Relaxed structures: Pm-3m TaIr3(111) on Pnma GdScO3(110)

2 cells of TaIr3(111) on 1 of GdScO3(110), with [10-1] along [001]; the film is strained by +2.7% and −0.8% in the plane and −0.2% along its normal. The learned potential PET-MAD placed the film on the substrate, for up to three pairs of terminations. DFT then relaxed up to 6 Å on each side of the interface, with the rest of the substrate held and the rest of the film rigid, and the same atoms of each slab alone.

The interface (16 Gd, 36 Ir, 48 O, 16 Sc and 12 Ta atoms), relaxed in r2SCAN+rVV10:
128
Lattice="5.4513 0 0 0 9.773 0 0 0 44.8" pbc="T T F"
Gd 5.375 0.521 6.796
O 0.87 8.329 6.883
O 3.296 0.3 6.968
O 4.714 2.641 7.293
Sc 2.9 2.1 7.964
Sc 0.083 6.921 7.992
O 1.106 0.939 8.54
O 2.061 3.769 8.736
Gd 2.503 8.824 8.662
O 4.594 5.444 9.052
O 1.663 6.761 9.121
O 4.682 8.322 9.186
Gd 0.001 3.383 9.258
O 3.759 1.384 9.618
Sc 2.783 5.214 10.026
Sc 5.447 0.323 10.254
O 1.646 9.017 10.753
O 0.696 2.107 11.072
Gd 0.11 6.95 11.053
O 3.778 3.768 11.247
O 1.114 4.98 11.364
Gd 2.821 1.779 11.63
O 3.432 6.636 11.554
O 4.394 9.528 11.899
Sc 0 3.542 12.44
Sc 2.726 8.429 12.44
O 1.041 7.361 13.04
Gd 2.626 5.353 13.311
O 2.046 0.432 13.359
O 4.41 2.096 13.561
O 1.685 3.303 13.642
O 4.771 4.967 13.843
Gd 5.352 0.046 13.891
O 3.767 7.811 14.162
Sc 2.726 1.857 14.763
Sc 0 6.743 14.763
O 1.685 5.675 15.363
Gd 0.1 3.667 15.634
O 0.68 8.519 15.682
O 3.767 0.41 15.884
O 1.041 1.617 15.964
O 3.406 3.281 16.166
Gd 2.825 8.133 16.214
O 4.41 6.126 16.485
Sc 0 0.171 17.085
Sc 2.726 5.057 17.085
O 1.041 3.989 17.686
Gd 2.626 1.981 17.957
O 2.046 6.834 18.005
O 4.41 8.498 18.206
O 1.685 9.704 18.287
O 4.771 1.595 18.489
Gd 5.352 6.447 18.537
O 3.767 4.44 18.808
Sc 0 3.372 19.408
Sc 2.726 8.258 19.408
O 1.624 2.268 20.023
Gd 0.115 0.263 20.292
O 0.692 5.115 20.373
O 3.849 6.85 20.505
O 1.089 8.028 20.644
O 3.388 9.709 20.719
Gd 2.87 4.851 20.906
O 4.353 2.785 21.067
Sc 2.749 1.663 21.583
Sc 0.057 6.573 21.854
O 1.126 0.644 22.399
Gd 2.662 8.444 22.56
O 4.398 5.09 22.735
O 1.911 6.295 22.788
O 2.143 3.401 22.953
Gd 5.349 3.033 23.063
O 4.764 8.021 23.075
O 3.887 0.936 23.191
Sc 2.927 5.163 24.115
Sc 5.385 9.595 24.144
Gd 2.559 1.809 24.692
O 1.901 9.021 24.715
O 0.408 1.679 24.855
O 4.117 3.62 24.9
Ta 1.942 8.665 26.628
Ta 4.572 3.839 26.789
Ir 0.561 6.241 26.946
Ir 3.204 6.261 26.92
Ir 0.534 1.415 26.959
Ir 1.826 3.912 26.976
Ir 4.649 8.745 26.956
Ir 3.342 1.269 27.12
Ir 1.849 0.511 29.13
Ir 0.505 2.979 29.141
Ir 3.24 3.019 29.142
Ta 1.877 5.439 29.106
Ir 4.605 5.407 29.129
Ir 0.536 7.859 29.128
Ir 3.244 7.872 29.139
Ta 4.654 0.499 29.177
Ta 1.881 2.14 31.363
Ir 4.609 2.154 31.373
Ir 0.521 4.595 31.37
Ir 3.248 4.595 31.373
Ir 1.885 7.038 31.371
Ta 4.609 7.032 31.354
Ir 0.523 9.462 31.381
Ir 3.246 9.473 31.378
Ir 0.521 1.313 33.602
Ir 3.245 1.312 33.602
Ir 1.883 3.756 33.6
Ta 4.609 3.755 33.6
Ir 0.52 6.198 33.602
Ir 3.247 6.2 33.602
Ta 1.883 8.641 33.6
Ir 4.609 8.642 33.6
Ir 1.885 0.489 35.843
Ir 0.521 2.928 35.843
Ir 3.248 2.928 35.844
Ir 4.61 5.375 35.843
Ir 0.522 7.815 35.844
Ir 3.247 7.815 35.843
Ta 4.61 0.478 35.91
Ta 1.884 5.364 35.91
Ta 1.887 2.102 37.986
Ir 4.611 2.057 38.036
Ir 0.541 4.546 38.029
Ir 3.235 4.548 38.029
Ir 1.886 6.944 38.036
Ta 4.613 6.988 37.986
Ir 0.509 9.434 38.029
Ir 3.267 9.432 38.029

The slab of Pnma GdScO3(110) alone (16 Gd, 48 O and 16 Sc atoms), relaxed in r2SCAN+rVV10:
80
Lattice="5.4513 0 0 0 9.773 0 0 0 32" pbc="T T F"
Gd 5.375 0.521 6.872
O 3.296 0.3 7.044
O 0.87 8.329 6.959
O 4.714 2.641 7.369
Sc 2.9 2.1 8.04
Sc 0.083 6.921 8.068
O 1.106 0.939 8.616
Gd 2.503 8.824 8.737
O 2.061 3.769 8.812
O 4.594 5.444 9.128
O 1.663 6.761 9.196
Gd 0.001 3.383 9.333
O 4.682 8.322 9.261
O 3.759 1.384 9.693
Sc 2.783 5.214 10.102
Sc 5.447 0.323 10.329
O 1.646 9.017 10.829
O 0.696 2.107 11.148
Gd 0.11 6.95 11.128
O 3.778 3.768 11.323
O 1.114 4.98 11.44
O 3.432 6.636 11.63
Gd 2.821 1.779 11.706
O 4.394 9.528 11.975
Sc 0 3.542 12.515
Sc 2.726 8.429 12.515
O 1.041 7.361 13.116
O 2.046 0.432 13.434
Gd 2.626 5.353 13.387
O 4.41 2.096 13.636
O 1.685 3.303 13.717
O 4.771 4.967 13.919
Gd 5.352 0.046 13.967
O 3.767 7.811 14.238
Sc 2.726 1.857 14.838
Sc 0 6.743 14.838
O 1.685 5.675 15.439
Gd 0.1 3.667 15.71
O 0.68 8.519 15.757
O 3.767 0.41 15.959
O 1.041 1.617 16.04
O 3.406 3.281 16.242
Gd 2.825 8.133 16.289
O 4.41 6.126 16.561
Sc 0 0.171 17.161
Sc 2.726 5.057 17.161
O 1.041 3.989 17.762
Gd 2.626 1.981 18.033
O 2.046 6.834 18.08
O 4.41 8.498 18.282
O 1.685 9.704 18.363
O 4.771 1.595 18.565
Gd 5.352 6.447 18.612
O 3.767 4.44 18.884
Sc 0 3.372 19.484
Sc 2.726 8.258 19.484
O 1.656 2.287 20.067
Gd 0.096 0.257 20.317
O 0.674 5.138 20.412
O 3.834 6.844 20.6
O 1.062 8.005 20.688
O 3.39 9.707 20.844
Gd 2.835 4.83 20.907
O 4.37 2.755 21.175
Sc 2.717 1.696 21.706
Sc 0.059 6.567 21.918
O 1.037 0.652 22.366
Gd 2.726 8.403 22.672
O 1.998 3.436 22.809
O 4.386 5.029 22.828
O 1.869 6.307 22.88
O 4.813 8.017 23.215
Gd 5.243 2.951 23.286
O 3.828 1.046 23.413
Sc 2.824 4.869 23.973
Sc 0.18 9.678 24.012
O 1.977 9.117 24.68
O 0.556 1.688 25.036
O 3.623 3.478 25.087
Gd 2.666 1.479 25.207

The strained slab of Pm-3m TaIr3(111) alone (36 Ir and 12 Ta atoms), relaxed in r2SCAN+rVV10:
48
Lattice="5.4513 0 0 0 9.773 0 0 0 25.6" pbc="T T F"
Ir 0.504 1.35 7.279
Ir 3.277 1.35 7.279
Ta 4.616 3.802 7.294
Ir 1.89 3.873 7.268
Ir 0.551 6.237 7.279
Ir 3.23 6.236 7.279
Ta 1.89 8.688 7.294
Ir 4.616 8.759 7.268
Ir 1.891 0.518 9.447
Ta 4.616 0.548 9.387
Ir 0.524 2.992 9.447
Ir 3.257 2.993 9.447
Ta 1.89 5.434 9.387
Ir 4.616 5.405 9.447
Ir 0.531 7.879 9.447
Ir 3.25 7.879 9.447
Ta 1.891 2.144 11.71
Ir 4.616 2.158 11.681
Ir 0.528 4.591 11.682
Ir 3.253 4.591 11.682
Ir 1.891 7.045 11.681
Ta 4.616 7.031 11.71
Ir 0.527 9.477 11.682
Ir 3.253 9.477 11.682
Ir 0.528 1.318 13.913
Ir 3.252 1.316 13.913
Ir 1.89 3.76 13.911
Ta 4.616 3.759 13.911
Ir 0.527 6.202 13.913
Ir 3.254 6.204 13.913
Ta 1.89 8.646 13.911
Ir 4.616 8.646 13.911
Ir 1.892 0.493 16.154
Ta 4.617 0.482 16.221
Ir 0.528 2.933 16.154
Ir 3.255 2.933 16.155
Ta 1.891 5.368 16.221
Ir 4.617 5.38 16.154
Ir 0.529 7.819 16.155
Ir 3.254 7.819 16.154
Ta 1.894 2.106 18.297
Ir 4.618 2.061 18.348
Ir 0.548 4.55 18.34
Ir 3.242 4.552 18.34
Ir 1.893 6.948 18.348
Ta 4.62 6.992 18.297
Ir 0.516 9.438 18.34
Ir 3.274 9.437 18.34

The interface (16 Gd, 36 Ir, 48 O, 16 Sc and 12 Ta atoms), relaxed in r2SCAN+rVV10:
128
Lattice="5.4513 0 0 0 9.773 0 0 0 44.8" pbc="T T F"
O 0.707 5.683 6.693
O 3.465 7.31 7.227
Gd 2.661 5.279 7.259
O 3.905 3.259 7.408
Sc 5.277 6.836 7.944
Sc 2.583 2.095 8.235
O 1.358 0.517 8.443
O 1.79 3.822 8.905
Gd 2.694 8.535 8.92
O 4.29 5.502 9.17
Gd 5.114 3.49 9.321
O 1.557 6.651 9.274
O 4.806 8.36 9.438
O 3.841 1.464 9.644
Sc 0.119 0.343 10.19
Sc 2.611 5.218 10.364
O 1.7 9.027 10.926
O 0.758 2.154 11.077
Gd 0.074 7.066 11.172
O 3.744 3.739 11.364
O 1.027 5.046 11.607
Gd 2.862 1.687 11.748
O 3.398 6.632 11.705
O 4.422 9.542 11.993
Sc 0 3.542 12.587
Sc 2.726 8.429 12.587
O 1.041 7.361 13.187
O 2.046 0.432 13.506
Gd 2.626 5.353 13.459
O 4.41 2.096 13.708
O 1.685 3.303 13.789
Gd 5.352 0.046 14.038
O 4.771 4.967 13.991
O 3.767 7.811 14.309
Sc 2.726 1.857 14.91
Sc 0 6.743 14.91
O 1.685 5.675 15.51
Gd 0.1 3.667 15.781
O 0.68 8.519 15.829
O 3.767 0.41 16.031
O 1.041 1.617 16.111
O 3.406 3.281 16.314
Gd 2.825 8.133 16.361
O 4.41 6.126 16.632
Sc 0 0.171 17.233
Sc 2.726 5.057 17.233
O 1.041 3.989 17.833
Gd 2.626 1.981 18.104
O 2.046 6.834 18.152
O 4.41 8.498 18.354
O 1.685 9.704 18.434
O 4.771 1.595 18.636
Gd 5.352 6.447 18.684
O 3.767 4.44 18.955
Sc 0 3.372 19.555
Sc 2.726 8.258 19.555
O 1.653 2.282 20.242
Gd 0.12 0.317 20.477
O 0.671 5.129 20.453
O 3.744 6.807 20.639
O 1.048 8.027 20.75
Gd 2.82 4.718 21.041
O 3.416 9.628 21.037
O 4.369 2.747 21.198
Sc 5.445 6.568 21.751
Sc 2.798 1.615 21.998
O 1.133 0.612 22.634
O 4.338 5.16 22.788
Gd 2.638 8.197 22.827
O 2.151 3.412 22.916
O 1.605 6.146 22.995
Gd 5.422 3.08 23.119
O 4.856 8.12 23.218
O 4.083 1.291 23.567
Sc 5.416 0.026 24.261
Sc 2.892 4.755 24.339
Gd 0.03 6.516 24.716
O 1.694 8.665 24.849
O 4.815 4.15 24.998
O 3.318 6.56 24.979
Ta 2.056 8.781 26.749
Ta 4.859 3.829 26.923
Ir 0.715 1.422 27.055
Ir 3.503 1.394 27.064
Ir 2.107 3.923 27.074
Ir 3.475 6.375 27.066
Ir 4.794 8.833 27.057
Ir 0.838 6.274 27.212
Ir 2.108 0.57 29.238
Ta 4.829 0.605 29.207
Ir 3.476 3.038 29.245
Ir 4.8 5.457 29.237
Ir 0.739 3.041 29.26
Ta 2.146 5.457 29.278
Ir 3.455 7.923 29.251
Ir 0.74 7.966 29.259
Ta 2.106 2.192 31.476
Ir 4.833 2.21 31.485
Ir 0.743 4.646 31.488
Ir 3.471 4.639 31.489
Ir 2.107 7.1 31.483
Ta 4.832 7.097 31.47
Ir 0.747 9.543 31.484
Ir 3.469 9.542 31.481
Ir 0.746 1.373 33.713
Ir 3.469 1.371 33.712
Ir 2.107 3.815 33.71
Ta 4.833 3.814 33.711
Ir 0.744 6.258 33.712
Ir 3.471 6.26 33.713
Ta 2.107 8.701 33.711
Ir 4.833 8.702 33.71
Ir 2.109 0.548 35.954
Ta 4.834 0.537 36.021
Ir 0.745 2.988 35.953
Ir 3.472 2.988 35.955
Ta 2.108 5.424 36.021
Ir 4.834 5.435 35.954
Ir 0.746 7.874 35.955
Ir 3.471 7.875 35.953
Ir 4.835 2.117 38.147
Ta 2.111 2.161 38.097
Ir 0.765 4.606 38.14
Ir 3.459 4.607 38.139
Ir 2.11 7.003 38.147
Ta 4.837 7.048 38.097
Ir 0.734 9.494 38.139
Ir 3.491 9.492 38.14

The slab of Pnma GdScO3(110) alone (16 Gd, 48 O and 16 Sc atoms), relaxed in r2SCAN+rVV10:
80
Lattice="5.4513 0 0 0 9.773 0 0 0 32" pbc="T T F"
O 0.707 5.683 6.621
Gd 2.661 5.279 7.187
O 3.465 7.31 7.155
O 3.905 3.259 7.336
Sc 5.277 6.836 7.872
Sc 2.583 2.095 8.163
O 1.358 0.517 8.371
O 1.79 3.822 8.834
Gd 2.694 8.535 8.848
O 4.29 5.502 9.098
Gd 5.114 3.49 9.249
O 1.557 6.651 9.202
O 4.806 8.36 9.367
O 3.841 1.464 9.572
Sc 0.119 0.343 10.118
Sc 2.611 5.218 10.293
O 1.7 9.027 10.854
O 0.758 2.154 11.006
Gd 0.074 7.066 11.1
O 3.744 3.739 11.293
O 1.027 5.046 11.535
O 3.398 6.632 11.633
Gd 2.862 1.687 11.676
O 4.422 9.542 11.921
Sc 0 3.542 12.515
Sc 2.726 8.429 12.515
O 1.041 7.361 13.116
O 2.046 0.432 13.434
Gd 2.626 5.353 13.387
O 4.41 2.096 13.636
O 1.685 3.303 13.717
O 4.771 4.967 13.919
Gd 5.352 0.046 13.966
O 3.767 7.811 14.238
Sc 2.726 1.857 14.838
Sc 0 6.743 14.838
O 1.685 5.675 15.438
Gd 0.1 3.667 15.71
O 0.68 8.519 15.757
O 3.767 0.41 15.959
O 1.041 1.617 16.04
O 3.406 3.281 16.242
Gd 2.825 8.133 16.289
O 4.41 6.126 16.56
Sc 0 0.171 17.161
Sc 2.726 5.057 17.161
O 1.041 3.989 17.761
Gd 2.626 1.981 18.032
O 2.046 6.834 18.08
O 4.41 8.498 18.282
O 1.685 9.704 18.363
O 4.771 1.595 18.565
Gd 5.352 6.447 18.612
O 3.767 4.44 18.883
Sc 0 3.372 19.484
Sc 2.726 8.258 19.484
O 1.688 2.286 20.119
Gd 0.129 0.335 20.341
O 0.637 5.135 20.413
O 3.74 6.772 20.508
O 1.02 8.027 20.703
Gd 2.796 4.713 20.924
O 3.445 9.646 20.978
O 4.414 2.746 21.146
Sc 5.337 6.57 21.734
Sc 2.844 1.664 21.911
O 1.118 0.558 22.468
O 2.116 3.408 22.703
O 4.285 5.151 22.848
Gd 2.416 8.289 22.764
O 1.561 6.258 22.92
Gd 5.423 3.235 23.176
O 4.576 7.991 23.169
O 4.068 1.446 23.639
Sc 5.338 9.69 23.889
Sc 2.556 4.952 24.165
O 1.215 8.54 24.715
O 0.749 4.467 24.899
Gd 5.416 6.524 24.88
O 3.396 6.174 25.377
